Relaxed point defects in Ag2CdSiTeSe3 (Cm)

Each is one defect in a periodic cell, named by the atoms that it adds and removes. Nearby atoms may have rearranged, and its site needn't be the most stable one. Unless it was free, the lattice is the bulk crystal's, which may come from another functional.

One interstitial Se atom (Ag12Cd6Se19Si6Te6, charge -1, atomic moments summing to 0.7 μB), relaxed in r2SCAN+rVV10:
49
Lattice="8.3135 -4.1387 -6.0888 4.3665 -8.2774 6.0589 -4.3665 -8.2774 -6.0589" pbc="T T T"
Cd 5.82 -12.034 -9
Se 3.935 -8.318 -8.084
Te 3.447 -12.265 -7.504
Ag 8.088 -14.11 -6.36
Ag 8.093 -18.921 -6.329
Ag 4.227 -6.653 -6.082
Ag 3.936 -14.54 -6.034
Ag -0.188 -10.502 -6.038
Ag 4.211 -9.939 -5.993
Se 8.661 -8.293 -5.141
Se 6.081 -18.84 -4.558
Se 6.084 -14.297 -4.598
Se 6.256 -10.756 -4.588
Se 1.985 -6.446 -4.617
Se 1.785 -14.753 -4.525
Se 1.952 -10.098 -4.548
Se 6.176 -5.835 -4.542
Se -1.925 -10.222 -4.058
Si 10.065 -16.558 -3.501
Cd 6.354 -8.311 -3.338
Si 10.083 -8.257 -3.267
Cd 5.916 -16.553 -3.215
Si 5.954 -12.513 -3.175
Si 1.852 -8.243 -3.195
Cd 1.67 -4.146 -3.186
Cd 1.732 -12.434 -3.109
Si 5.908 -4.065 -3.132
Cd 10.188 -12.794 -2.977
Te -0.781 -4.126 -1.86
Se 4.111 -12.436 -1.836
Te 3.932 -8.284 -1.766
Se 0.048 -7.925 -1.81
Se 4.029 -4.091 -1.815
Te 3.689 -16.547 -1.565
Se 8.425 -8.258 -1.636
Te 7.844 -12.577 -1.475
Te -0.568 -12.38 -1.523
Ag 4.115 -10.454 -0.057
Ag 4.002 -6.088 -0.117
Ag 4.214 -14.304 0.031
Ag 8.387 -10.292 -0.047
Ag 0.527 -6.756 0.442
Ag 0.38 -1.546 0.495
Se 1.868 -14.283 1.272
Se 1.833 -10.557 1.261
Se 6.208 -10.116 1.469
Se 2.49 -6.293 2.035
Si 6.101 -8.319 2.892
Se 4.319 -8.596 4.314

One interstitial Te atom (Ag12Cd6Se18Si6Te7, charge -2), loosely relaxed in r2SCAN+rVV10:
49
Lattice="8.3135 -4.1387 -6.0888 4.3665 -8.2774 6.0589 -4.3665 -8.2774 -6.0589" pbc="T T T"
Cd 5.694 -12.08 -8.933
Se 3.979 -8.414 -8.081
Te 3.352 -12.228 -7.428
Ag 8 -13.794 -6.479
Ag 8.082 -18.702 -6.308
Ag 3.935 -14.567 -6.068
Ag 4.431 -6.739 -6.073
Ag -0.298 -10.508 -6.038
Ag 4.282 -9.952 -5.844
Se 2.08 -6.45 -4.712
Se 6.017 -18.861 -4.577
Se 6.085 -14.326 -4.615
Se 1.923 -10.075 -4.568
Se 1.784 -14.709 -4.536
Se 6.362 -10.836 -4.545
Se 6.325 -5.81 -4.517
Se -1.847 -10.15 -3.932
Si 10.007 -16.621 -3.612
Cd 6.396 -8.333 -3.453
Si 10.133 -8.287 -3.303
Cd 1.75 -4.152 -3.292
Cd 5.975 -16.581 -3.242
Si 1.858 -8.201 -3.233
Si 5.96 -12.575 -3.141
Cd 1.732 -12.416 -3.091
Si 5.858 -4.073 -3.114
Cd 10.301 -13.089 -2.956
Te -0.767 -3.742 -2.134
Se 0.059 -7.616 -1.924
Se 4.117 -12.426 -1.801
Te 3.958 -8.278 -1.826
Se 3.982 -4.159 -1.767
Se 8.419 -8.257 -1.702
Te 3.754 -16.551 -1.604
Te 7.886 -12.688 -1.478
Te -0.569 -12.221 -1.513
Ag 8.363 -10.329 -0.162
Ag 4.238 -14.328 0.031
Ag 4.057 -10.387 -0.018
Ag 3.792 -6.201 -0.014
Ag 0.622 -1.472 0.432
Ag 0.783 -7.054 0.483
Te 0.448 -4.252 0.593
Se 1.67 -10.647 1.093
Se 1.898 -14.392 1.285
Se 6.211 -10.04 1.435
Se 2.52 -6.479 2.271
Si 6.132 -8.26 2.897
Se 4.404 -8.433 4.397

One interstitial Te atom (Ag12Cd6Se18Si6Te7, charge -1, atomic moments summing to 0.7 μB), loosely relaxed in r2SCAN+rVV10:
49
Lattice="8.3135 -4.1387 -6.0888 4.3665 -8.2774 6.0589 -4.3665 -8.2774 -6.0589" pbc="T T T"
Cd 5.743 -11.946 -8.916
Se 3.944 -8.384 -8.112
Te 3.38 -12.216 -7.457
Ag 8.02 -13.906 -6.458
Ag 8.031 -18.813 -6.363
Ag 3.923 -14.528 -6.09
Ag 4.332 -6.746 -6.084
Ag -0.363 -10.525 -6.024
Ag 4.215 -9.897 -5.888
Se 2.032 -6.435 -4.689
Se 6.024 -18.896 -4.582
Se 6.072 -14.282 -4.626
Se 6.324 -10.748 -4.611
Se 1.876 -10.05 -4.587
Se 6.289 -5.869 -4.578
Se 1.776 -14.727 -4.545
Se -1.914 -10.084 -3.889
Si 10.016 -16.604 -3.595
Cd 6.374 -8.321 -3.377
Cd 5.942 -16.575 -3.266
Cd 1.745 -4.133 -3.266
Si 5.973 -12.502 -3.182
Cd 1.805 -12.395 -3.166
Si 10.221 -8.253 -3.234
Si 1.863 -8.194 -3.222
Si 5.897 -4.121 -3.134
Cd 10.244 -13.089 -2.88
Te -0.78 -3.931 -2.036
Se 0.077 -7.684 -1.863
Se 4.139 -12.391 -1.833
Te 3.939 -8.247 -1.787
Se 4.03 -4.178 -1.794
Se 8.457 -8.242 -1.712
Te 3.738 -16.562 -1.598
Te 7.839 -12.664 -1.472
Te -0.473 -12.281 -1.542
Ag 8.383 -10.333 -0.176
Ag 4.231 -14.314 -0.015
Ag 4.083 -10.379 -0.03
Ag 3.804 -6.178 0.05
Ag 0.693 -7.055 0.528
Ag 0.581 -1.44 0.49
Te 0.822 -4.254 0.573
Se 1.72 -10.615 1.141
Se 1.863 -14.337 1.227
Se 6.234 -10.064 1.422
Se 2.438 -6.505 2.302
Si 6.141 -8.292 2.878
Se 4.391 -8.555 4.351

One interstitial Ag atom (Ag13Cd6Se18Si6Te6, charge +1), loosely relaxed in r2SCAN+rVV10:
49
Lattice="8.3135 -4.1387 -6.0888 4.3665 -8.2774 6.0589 -4.3665 -8.2774 -6.0589" pbc="T T T"
Cd 5.946 -12.385 -9.217
Se 4.025 -8.312 -7.88
Te 3.621 -12.421 -7.64
Ag 8.238 -14.323 -6.158
Ag 4.007 -14.7 -6.133
Ag -0.161 -10.567 -6.105
Ag 8.25 -10.527 -6.106
Ag 4.075 -10.187 -6.059
Ag 4.027 -6.491 -6.036
Se 6.155 -5.822 -4.692
Se 6.092 -14.294 -4.621
Se 1.904 -10.131 -4.565
Se 6.195 -18.809 -4.54
Se 1.922 -14.73 -4.541
Se -2.268 -10.565 -4.517
Se 6.138 -10.602 -4.539
Se 1.906 -6.47 -4.525
Se -2.301 -5.942 -4.531
Cd 6.095 -8.014 -3.288
Si 10.232 -16.553 -3.156
Si 5.994 -12.492 -3.236
Cd 1.81 -12.419 -3.15
Cd 10.322 -12.329 -3.166
Si 1.804 -8.319 -3.181
Si 10.277 -8.276 -3.212
Si 6.038 -4.088 -3.178
Cd 6.047 -16.524 -3.127
Cd 1.827 -4.171 -3.112
Se 8.419 -8.305 -1.872
Se 4.169 -12.436 -1.835
Se -0.014 -8.273 -1.82
Se 4.195 -4.172 -1.85
Te -0.486 -12.456 -1.552
Te 7.97 -12.514 -1.594
Te 3.8 -8.274 -1.578
Te 3.744 -16.56 -1.538
Ag 6.151 -10.241 -1.518
Te -0.492 -4.122 -1.534
Ag 0.025 -14.696 -0.006
Ag 4.209 -14.303 -0.002
Ag 4.221 -6.029 0.011
Ag 0.078 -1.892 -0.011
Ag 8.488 -10.222 0.053
Ag 4.007 -10.543 0.152
Se 6.253 -10.121 1.539
Se 2.034 -5.946 1.471
Se 1.904 -10.552 1.595
Si 6.17 -8.263 2.907
Se 4.331 -8.287 4.238

One interstitial Cd atom (Ag12Cd7Se18Si6Te6, charge +2), relaxed in r2SCAN+rVV10:
49
Lattice="8.3135 -4.1387 -6.0888 4.3665 -8.2774 6.0589 -4.3665 -8.2774 -6.0589" pbc="T T T"
Cd 6.004 -12.369 -9.243
Se 4.046 -8.325 -7.914
Te 3.638 -12.353 -7.709
Ag 3.967 -14.628 -6.217
Ag -0.132 -10.643 -6.082
Ag 8.187 -10.534 -6.081
Ag 4.137 -10.169 -6.056
Ag 4.065 -6.533 -6.055
Se 6.18 -5.698 -4.77
Se 6.101 -14.449 -4.711
Se 6.139 -18.723 -4.639
Se 1.952 -10.141 -4.575
Se -2.275 -5.948 -4.567
Se 1.976 -14.735 -4.532
Se 6.125 -10.716 -4.478
Se -2.27 -10.561 -4.534
Se 1.959 -6.47 -4.527
Si 6.012 -12.681 -3.332
Si 10.304 -8.284 -3.266
Si 6.052 -3.971 -3.26
Si 10.253 -16.56 -3.193
Cd 10.366 -12.357 -3.237
Si 1.822 -8.324 -3.214
Cd 6.038 -16.566 -3.092
Cd 1.844 -12.415 -3.149
Cd 1.822 -4.202 -3.074
Cd 6.179 -7.335 -2.819
Se 4.23 -12.507 -1.854
Se 4.237 -4.175 -1.896
Cd 6.122 -10.167 -1.793
Se 0.032 -8.274 -1.822
Se 8.457 -8.344 -1.845
Te 7.989 -12.595 -1.667
Te -0.477 -12.492 -1.595
Te 3.744 -16.606 -1.505
Te 3.809 -8.236 -1.518
Te -0.502 -4.145 -1.533
Ag -0.033 -10.23 -0.124
Ag 0.11 -1.9 -0.077
Ag 0.032 -14.704 0.012
Ag 4.259 -14.349 0.004
Ag 8.351 -10.342 0.002
Ag 4.104 -10.565 0.096
Ag 4.278 -5.929 0.076
Se 2.021 -5.948 1.419
Se 1.959 -10.574 1.527
Se 6.247 -10.154 1.562
Si 6.195 -8.273 2.915
Se 4.341 -8.267 4.216

One interstitial Cd atom (Ag12Cd7Se18Si6Te6, charge +1, atomic moments summing to 0.6 μB), relaxed in r2SCAN+rVV10:
49
Lattice="8.3135 -4.1387 -6.0888 4.3665 -8.2774 6.0589 -4.3665 -8.2774 -6.0589" pbc="T T T"
Cd 5.854 -12.415 -9.26
Se 4.021 -8.354 -7.89
Te 3.546 -12.373 -7.659
Ag 3.993 -14.751 -6.238
Ag -0.164 -10.537 -6.141
Ag 8.279 -6.081 -6.062
Ag 4.158 -10.168 -6
Ag 4.048 -6.51 -6.042
Se 6.097 -18.765 -4.666
Se 6.124 -14.47 -4.72
Se -2.273 -10.57 -4.585
Se 1.903 -10.104 -4.622
Se 1.887 -6.447 -4.55
Se -2.367 -5.972 -4.561
Se 6.109 -5.874 -4.566
Se 1.985 -14.759 -4.515
Se 6.212 -10.768 -4.549
Si 6.095 -12.684 -3.338
Si 5.99 -4.002 -3.282
Si 10.221 -16.585 -3.185
Cd 1.981 -12.385 -3.202
Si 1.67 -8.302 -3.226
Cd 6.046 -16.599 -3.123
Cd 1.755 -4.222 -3.051
Cd 6.185 -6.984 -2.158
Cd 6.14 -9.934 -1.963
Se 8.601 -8.401 -1.957
Se 4.314 -12.453 -1.89
Se -0.147 -8.24 -1.866
Se 4.183 -4.136 -1.878
Te 8.054 -12.59 -1.684
Te -0.307 -12.434 -1.642
Te 3.602 -8.36 -1.565
Te 3.766 -16.509 -1.516
Te -0.555 -4.18 -1.496
Ag -0.038 -14.673 -0.073
Ag 8.317 -10.291 -0.079
Ag -0.006 -10.162 -0.122
Ag 4.389 -6.082 -0.113
Ag 4.166 -14.231 0.029
Ag 0.05 -6.429 0.042
Ag 4.204 -10.578 0.11
Se 2.204 -5.976 1.395
Se 2.002 -10.622 1.506
Se 6.297 -10.179 1.611
Cd 2.086 -8.257 2.817
Si 2.147 -4.151 2.791
Si 6.199 -8.301 2.937
Se 4.346 -8.336 4.247

Se in place of one Ag atom (Ag11Cd6Se19Si6Te6, charge +1), relaxed in r2SCAN+rVV10:
48
Lattice="8.3135 -4.1387 -6.0888 4.3665 -8.2774 6.0589 -4.3665 -8.2774 -6.0589" pbc="T T T"
Cd 5.895 -12.722 -8.986
Se 4.034 -8.196 -7.834
Te 3.558 -12.425 -7.485
Ag 8.179 -10.427 -6.258
Ag 4.203 -14.758 -6.078
Ag -0.171 -10.552 -6.06
Ag 8.181 -5.692 -6.107
Ag 4.031 -10.099 -6.037
Ag 3.858 -6.281 -5.998
Se 8.426 -19.285 -5.362
Se 2.002 -14.714 -4.638
Se 6.265 -14.161 -4.634
Se -2.391 -10.572 -4.645
Se 6.13 -10.562 -4.581
Se 6.052 -5.979 -4.579
Se 1.871 -10.109 -4.532
Se 1.709 -6.437 -4.523
Se 6.26 -18.859 -4.408
Se -2.235 -6.025 -4.145
Cd 10.225 -12.35 -3.368
Si 10.233 -8.268 -3.303
Si 6.033 -12.379 -3.193
Cd 6.029 -8.3 -3.156
Cd 1.832 -4.081 -3.202
Si 10.235 -16.355 -3.108
Cd 6.076 -16.254 -3.057
Cd 1.774 -12.438 -3.137
Si 1.752 -8.29 -3.148
Si 6.039 -4.269 -3.076
Se 4.174 -12.441 -1.866
Se 8.405 -8.24 -1.93
Se 4.163 -4.156 -1.833
Se -0.039 -8.353 -1.733
Te 3.715 -16.61 -1.621
Te -0.585 -12.705 -1.637
Te 8.024 -12.37 -1.618
Te 3.728 -8.281 -1.57
Te -0.461 -3.95 -1.551
Ag 0.031 -10.491 -0.235
Ag 8.684 -10.101 -0.117
Ag 3.977 -14.359 -0.047
Ag 4.322 -10.561 -0.037
Ag 4.219 -6.066 0.025
Se 1.958 -5.917 1.347
Se 2.063 -10.588 1.41
Se 6.458 -10.119 1.378
Si 6.178 -8.281 2.747
Se 4.298 -8.212 3.98

Te in place of one Ag atom (Ag11Cd6Se18Si6Te7, charge +3), loosely relaxed in r2SCAN+rVV10:
48
Lattice="8.3135 -4.1387 -6.0888 4.3665 -8.2774 6.0589 -4.3665 -8.2774 -6.0589" pbc="T T T"
Cd 5.897 -12.502 -9.173
Se 4.051 -8.271 -7.851
Te 3.6 -12.301 -7.623
Ag -0.147 -10.575 -6.15
Te 8.097 -18.951 -6.082
Ag 4.019 -14.56 -6.117
Ag 8.264 -10.667 -6.114
Ag 4.051 -10.099 -5.955
Ag 4.025 -6.447 -5.966
Ag 8.303 -14.233 -5.914
Se 1.878 -14.724 -4.588
Se 6.073 -14.157 -4.579
Se 6.194 -5.904 -4.639
Se -2.215 -10.657 -4.491
Se 6.171 -10.526 -4.533
Se 1.855 -10.175 -4.534
Se 1.83 -6.517 -4.549
Se 5.981 -18.698 -4.424
Se -2.274 -5.934 -4.446
Cd 10.14 -12.45 -3.297
Cd 1.965 -12.471 -3.162
Si 6.036 -12.346 -3.162
Si 10.147 -8.359 -3.215
Si 1.774 -8.341 -3.16
Cd 6.023 -8.212 -3.18
Cd 1.816 -4.167 -3.237
Si 6.053 -4.175 -3.167
Si 10.253 -16.462 -3.11
Cd 6.058 -16.237 -2.958
Se 4.173 -4.139 -1.923
Se 4.218 -12.381 -1.792
Se -0.075 -8.422 -1.807
Se 8.379 -8.211 -1.83
Te 7.981 -12.501 -1.557
Te 3.727 -8.236 -1.569
Te -0.437 -4.221 -1.551
Te 3.668 -16.557 -1.525
Te -0.454 -12.401 -1.459
Ag 8.484 -10.201 -0.195
Ag 4.298 -10.448 -0.051
Ag 4.194 -5.97 -0.063
Ag 4.172 -14.284 -0.038
Ag 0.085 -1.958 0.012
Se 6.383 -10.14 1.431
Se 2.134 -10.625 1.469
Se 2.046 -5.996 1.485
Si 6.22 -8.312 2.779
Se 4.286 -8.521 4.016

Te in place of one Ag atom (Ag11Cd6Se18Si6Te7, charge +1), loosely relaxed in r2SCAN+rVV10:
48
Lattice="8.3135 -4.1387 -6.0888 4.3665 -8.2774 6.0589 -4.3665 -8.2774 -6.0589" pbc="T T T"
Cd 5.859 -12.742 -8.955
Se 4.035 -8.204 -7.836
Te 3.529 -12.408 -7.466
Ag 4.202 -14.772 -6.11
Ag -0.183 -10.55 -6.042
Ag 4.07 -10.08 -6.019
Ag 3.864 -6.294 -6.021
Ag 8.134 -5.663 -6.029
Te 8.682 -19.288 -5.517
Se 2.004 -14.707 -4.64
Se 6.242 -14.182 -4.624
Se -2.393 -10.576 -4.631
Se 6.158 -10.57 -4.578
Se 1.877 -10.096 -4.546
Se 1.738 -6.431 -4.51
Se 6.016 -5.974 -4.541
Se 6.288 -18.857 -4.44
Se -2.023 -5.984 -3.975
Cd 10.138 -12.321 -3.419
Si 10.209 -8.283 -3.329
Cd 1.764 -12.42 -3.157
Si 6.017 -12.388 -3.194
Cd 1.805 -4.064 -3.192
Cd 6.062 -16.303 -3.071
Si 10.267 -16.31 -3.062
Si 1.747 -8.288 -3.147
Cd 6.01 -8.311 -3.142
Si 6.02 -4.23 -3.077
Se 4.155 -12.438 -1.872
Se 8.392 -8.266 -1.938
Se 4.141 -4.134 -1.829
Te -0.6 -12.705 -1.679
Se -0.045 -8.393 -1.731
Te 3.682 -16.604 -1.611
Te 7.998 -12.368 -1.608
Te 3.712 -8.299 -1.557
Te -0.444 -3.891 -1.479
Ag 0.003 -10.525 -0.224
Ag -0.138 -6.301 -0.226
Ag 4.001 -14.352 -0.052
Ag 8.702 -10.107 -0.102
Ag 4.302 -10.586 -0.013
Ag 4.239 -6.07 -0.004
Se 1.957 -5.912 1.301
Se 2.044 -10.577 1.418
Se 6.452 -10.109 1.367
Si 6.159 -8.277 2.733
Se 4.236 -8.293 3.916

Te in place of one Cd atom (Ag12Cd5Se18Si6Te7, charge +2), relaxed in r2SCAN+rVV10:
48
Lattice="8.3135 -4.1387 -6.0888 4.3665 -8.2774 6.0589 -4.3665 -8.2774 -6.0589" pbc="T T T"
Te 3.869 -12.425 -7.834
Se 4.041 -8.279 -7.847
Ag 4.042 -14.59 -6.083
Ag 8.183 -14.254 -6.052
Ag 8.184 -10.621 -6.135
Ag -0.287 -10.448 -6.074
Ag 4.062 -10.248 -6.085
Ag 4.033 -6.371 -6.086
Ag 8.294 -6.024 -6.041
Se 6.191 -18.844 -4.568
Se 1.88 -14.725 -4.557
Se 1.867 -10.154 -4.627
Se 6.12 -6.011 -4.553
Se 6.083 -14.242 -4.5
Se -2.363 -10.922 -4.54
Se 6.111 -10.596 -4.525
Se 1.896 -6.406 -4.548
Te -2.354 -8.301 -3.71
Si 1.785 -8.297 -3.291
Si 6.055 -4.143 -3.262
Cd 6.072 -16.548 -3.115
Si 10.244 -16.337 -3.098
Cd 1.82 -12.441 -3.123
Si 6.002 -12.41 -3.119
Si 10.197 -8.529 -3.077
Cd 6.021 -8.32 -3.114
Cd 1.917 -4.123 -3.069
Cd 10.258 -12.423 -3.048
Se -0.14 -8.348 -1.951
Se 4.147 -12.34 -1.802
Se 8.357 -8.295 -1.774
Se 4.344 -4.125 -1.771
Te 3.61 -8.265 -1.571
Te 3.747 -16.494 -1.54
Te -0.49 -12.448 -1.503
Te 7.93 -12.377 -1.496
Te -0.448 -4.127 -1.519
Ag 0.08 -14.682 0.036
Ag 4.218 -14.241 -0.021
Ag 4.217 -10.458 0.032
Ag 4.153 -6.054 -0.002
Ag 8.43 -10.138 0.068
Se 2.081 -13.946 1.518
Se 2.014 -10.456 1.512
Se 1.976 -6.109 1.508
Se 6.275 -10.113 1.566
Si 6.161 -8.264 2.915
Se 4.338 -8.27 4.286

Te in place of one Cd atom (Ag12Cd5Se18Si6Te7, charge +1, atomic moments summing to 0.7 μB), relaxed in r2SCAN+rVV10:
48
Lattice="8.3135 -4.1387 -6.0888 4.3665 -8.2774 6.0589 -4.3665 -8.2774 -6.0589" pbc="T T T"
Te 5.522 -12.193 -9.931
Te 3.698 -12.369 -7.859
Se 4.046 -8.303 -7.857
Ag 4.053 -14.557 -6.06
Ag 4.207 -10.232 -6.056
Ag 3.885 -6.434 -6.075
Ag 8.16 -19.004 -6.023
Ag 8.324 -14.306 -6.023
Ag -0.156 -10.425 -5.952
Ag 8.157 -6.092 -6.027
Se -2.354 -10.79 -4.579
Se 6.28 -10.623 -4.569
Se 2.027 -10.146 -4.583
Se 5.997 -5.967 -4.567
Se 6.012 -18.825 -4.538
Se 1.898 -14.701 -4.53
Se 6.141 -14.246 -4.537
Se 1.865 -6.445 -4.427
Cd 6.136 -8.32 -3.188
Si 5.905 -4.13 -3.225
Cd 6.061 -16.516 -3.105
Si 10.265 -16.322 -3.088
Cd 1.855 -12.398 -3.099
Si 6.055 -12.415 -3.15
Cd 10.273 -12.29 -3.071
Si 10.267 -8.379 -3.142
Si 1.886 -8.347 -3.135
Cd 1.867 -4.116 -3.039
Se -0.033 -8.582 -1.984
Se 4.212 -12.418 -1.807
Se 8.427 -8.196 -1.811
Se 4.221 -4.089 -1.71
Te 3.858 -8.297 -1.569
Te 3.756 -16.509 -1.504
Te -0.456 -12.503 -1.468
Te 7.96 -12.415 -1.501
Te -0.483 -4.225 -1.483
Ag -0.012 -6.722 -0.239
Ag 8.335 -10.101 -0.071
Ag 4.231 -10.537 0.017
Ag 4.155 -6.069 0.011
Ag 4.19 -14.29 0.082
Se 1.938 -13.749 1.345
Se 1.972 -6.007 1.492
Se 2.104 -10.387 1.605
Se 6.287 -10.113 1.578
Si 6.194 -8.26 2.917
Se 4.345 -8.361 4.255

Te in place of one Si atom (Ag12Cd6Se18Si5Te7, charge +2), relaxed in r2SCAN+rVV10:
48
Lattice="8.3135 -4.1387 -6.0888 4.3665 -8.2774 6.0589 -4.3665 -8.2774 -6.0589" pbc="T T T"
Cd 5.789 -12.302 -9.154
Se 4.054 -8.311 -7.963
Te 3.483 -12.616 -7.585
Ag 4.308 -10.314 -6.38
Ag 4.198 -6.404 -6.209
Ag -0.219 -10.751 -6.107
Ag 4.223 -14.79 -5.913
Ag 8.123 -10.158 -5.714
Se 2.099 -10.563 -4.979
Se 1.972 -6.632 -4.733
Se 6.201 -18.87 -4.568
Se 1.949 -14.9 -4.563
Se -2.327 -5.962 -4.6
Se 6.19 -6.007 -4.591
Se -2.286 -10.481 -4.477
Se 6.231 -14.208 -4.449
Se 5.956 -10.505 -4.347
Si 10.225 -16.525 -3.292
Cd 1.779 -4.326 -3.305
Cd 1.887 -12.586 -3.221
Cd 10.223 -12.441 -3.177
Si 5.988 -4.162 -3.244
Cd 6.009 -16.58 -3.144
Si 5.991 -12.408 -3.057
Te 1.616 -8.643 -3.147
Si 10.289 -8.174 -3.118
Cd 6.041 -8.17 -2.991
Se 4.1 -4.256 -1.969
Se 8.449 -8.247 -1.774
Se 4.133 -12.436 -1.726
Te -0.468 -4.126 -1.634
Te 3.711 -16.692 -1.545
Te -0.378 -12.291 -1.54
Te 7.974 -12.345 -1.488
Se -0.338 -7.77 -1.54
Te 3.734 -7.999 -1.339
Ag -0.093 -9.915 -0.167
Ag -0.003 -14.635 -0.112
Ag 4.214 -14.416 -0.064
Ag 4.171 -10.372 -0.125
Ag 0.056 -1.933 -0.052
Ag 8.435 -10.092 0.092
Ag 4.282 -5.686 0.204
Se 1.995 -10.552 1.435
Se 6.211 -10.229 1.501
Se 2.058 -5.879 1.605
Si 6.117 -8.424 2.908
Se 4.258 -8.304 4.236

Te in place of one Si atom (Ag12Cd6Se18Si5Te7, charge +1, atomic moments summing to 0.7 μB), relaxed in r2SCAN+rVV10:
48
Lattice="8.3135 -4.1387 -6.0888 4.3665 -8.2774 6.0589 -4.3665 -8.2774 -6.0589" pbc="T T T"
Cd 5.832 -12.334 -9.136
Se 4.059 -8.305 -7.957
Te 3.499 -12.626 -7.621
Ag 4.301 -10.327 -6.392
Ag 8.215 -14.123 -6.197
Ag 4.198 -6.369 -6.228
Ag -0.197 -10.782 -6.121
Ag 4.197 -14.798 -5.939
Ag 8.1 -10.1 -5.708
Se 2.086 -10.526 -4.966
Se 1.99 -6.562 -4.764
Se 6.206 -18.872 -4.565
Se 1.95 -14.865 -4.555
Se -2.316 -5.98 -4.581
Se 6.187 -6.018 -4.608
Se -2.259 -10.505 -4.476
Se 6.193 -14.225 -4.443
Se 5.937 -10.504 -4.357
Si 10.238 -16.541 -3.274
Cd 1.77 -4.297 -3.321
Si 6 -4.176 -3.251
Cd 1.875 -12.542 -3.231
Cd 10.239 -12.446 -3.181
Cd 6.009 -16.589 -3.12
Si 5.975 -12.406 -3.071
Te 1.592 -8.578 -3.14
Si 10.29 -8.201 -3.127
Cd 6.042 -8.171 -2.996
Se 4.103 -4.257 -2.002
Se 8.452 -8.278 -1.79
Se 4.123 -12.435 -1.74
Te -0.458 -4.091 -1.644
Te 3.702 -16.699 -1.537
Te -0.386 -12.316 -1.548
Te 7.966 -12.334 -1.516
Se -0.372 -7.835 -1.449
Te 3.753 -8.029 -1.34
Ag 0.002 -14.629 -0.091
Ag 4.204 -14.413 -0.065
Ag 4.167 -10.399 -0.105
Ag 0.073 -1.911 -0.021
Ag 8.444 -10.107 0.101
Ag 4.277 -5.685 0.186
Se 2 -10.57 1.45
Se 6.22 -10.189 1.494
Se 2.057 -5.898 1.589
Si 6.121 -8.394 2.908
Se 4.271 -8.291 4.235

Ag in place of one Se atom (Ag13Cd6Se17Si6Te6, charge +1), relaxed in r2SCAN+rVV10:
48
Lattice="8.3135 -4.1387 -6.0888 4.3665 -8.2774 6.0589 -4.3665 -8.2774 -6.0589" pbc="T T T"
Cd 5.771 -12.147 -9.276
Se 4.075 -8.201 -7.982
Te 3.598 -12.472 -7.597
Ag 4.132 -10.139 -6.29
Ag 3.984 -14.793 -6.117
Ag -0.137 -10.628 -5.95
Ag 4.153 -6.454 -6.024
Ag 8.266 -14.445 -5.808
Ag 8.173 -10.279 -5.69
Se 2.051 -10.104 -4.656
Se 6.215 -18.851 -4.575
Se 1.864 -14.762 -4.56
Se 6.022 -14.219 -4.563
Se 1.951 -6.518 -4.571
Se 5.966 -10.559 -4.464
Se 6.23 -6.007 -4.546
Se -2.342 -10.536 -4.447
Cd 1.939 -12.401 -3.3
Cd 1.915 -4.188 -3.278
Si 10.307 -16.509 -3.204
Si 1.557 -8.323 -3.184
Si 6.065 -4.142 -3.221
Cd 6.017 -16.55 -3.149
Si 5.985 -12.421 -3.124
Cd 10.249 -12.385 -3.101
Si 10.21 -8.287 -3.149
Cd 5.876 -8.221 -3.036
Ag -0.371 -9.604 -2.508
Se 8.361 -8.397 -1.853
Se 4.216 -4.083 -1.904
Se 4.149 -12.456 -1.785
Te -0.404 -12.319 -1.593
Te -0.368 -4.324 -1.627
Te 3.715 -16.664 -1.547
Te 7.936 -12.457 -1.52
Te 3.502 -8.214 -1.534
Ag 4.251 -10.429 -0.161
Ag 4.357 -14.434 -0.109
Ag 4.246 -5.97 -0.122
Ag 0.007 -2.038 -0.148
Ag 0.061 -14.629 0.001
Ag 8.437 -10.21 0.068
Se 2.167 -14.145 1.431
Se 2.192 -10.52 1.55
Se 6.225 -10.102 1.497
Se 2.145 -5.952 1.548
Si 6.132 -8.295 2.908
Se 4.3 -8.253 4.288

Ag in place of one Se atom (Ag13Cd6Se17Si6Te6, charge -1), loosely relaxed in r2SCAN+rVV10:
48
Lattice="8.3135 -4.1387 -6.0888 4.3665 -8.2774 6.0589 -4.3665 -8.2774 -6.0589" pbc="T T T"
Si 1.777 -12.235 -9.184
Te 3.779 -12.285 -7.643
Se 4.051 -7.764 -7.57
Ag 8.113 -10.546 -6.295
Ag -0.128 -10.26 -6.243
Ag 3.982 -9.943 -6.165
Ag 4.148 -14.529 -6.036
Ag 8.247 -6.235 -5.865
Ag 3.729 -5.825 -5.779
Ag -0.937 -6.629 -5.297
Se 1.888 -14.649 -4.688
Se 6.266 -14.088 -4.599
Se -2.16 -10.726 -4.561
Se 6.07 -10.47 -4.586
Se 6.466 -18.655 -4.468
Se 1.869 -10.099 -4.537
Se 1.525 -6.401 -4.488
Se 6.047 -5.772 -4.541
Ag 9.23 -18.319 -4.312
Cd -2.327 -8.289 -3.444
Cd 10.196 -12.334 -3.312
Si 10.052 -16.409 -3.159
Si 5.999 -12.288 -3.179
Si 10.333 -8.379 -3.212
Cd 6.104 -8.165 -3.188
Cd 1.813 -3.949 -3.203
Cd 6.254 -16.31 -3.051
Cd 1.887 -12.401 -3.075
Si 1.703 -8.278 -3.146
Se 8.48 -8.115 -1.893
Se 4.219 -3.985 -1.89
Te 3.748 -16.334 -1.76
Se 4.236 -12.571 -1.772
Se -0.118 -8.47 -1.791
Te -0.438 -12.886 -1.55
Te 7.993 -12.109 -1.615
Te 3.732 -8.235 -1.631
Te -0.511 -4.079 -1.627
Ag 0.044 -10.576 -0.178
Ag 4.23 -10.559 -0.106
Ag 4.137 -5.952 -0.111
Ag 1.124 -16.091 -0.035
Ag 8.835 -9.892 0.004
Se 6.459 -10.057 1.251
Se 1.938 -5.971 1.367
Se 2.061 -10.472 1.467
Si 6.171 -8.269 2.658
Se 4.323 -8.589 3.922
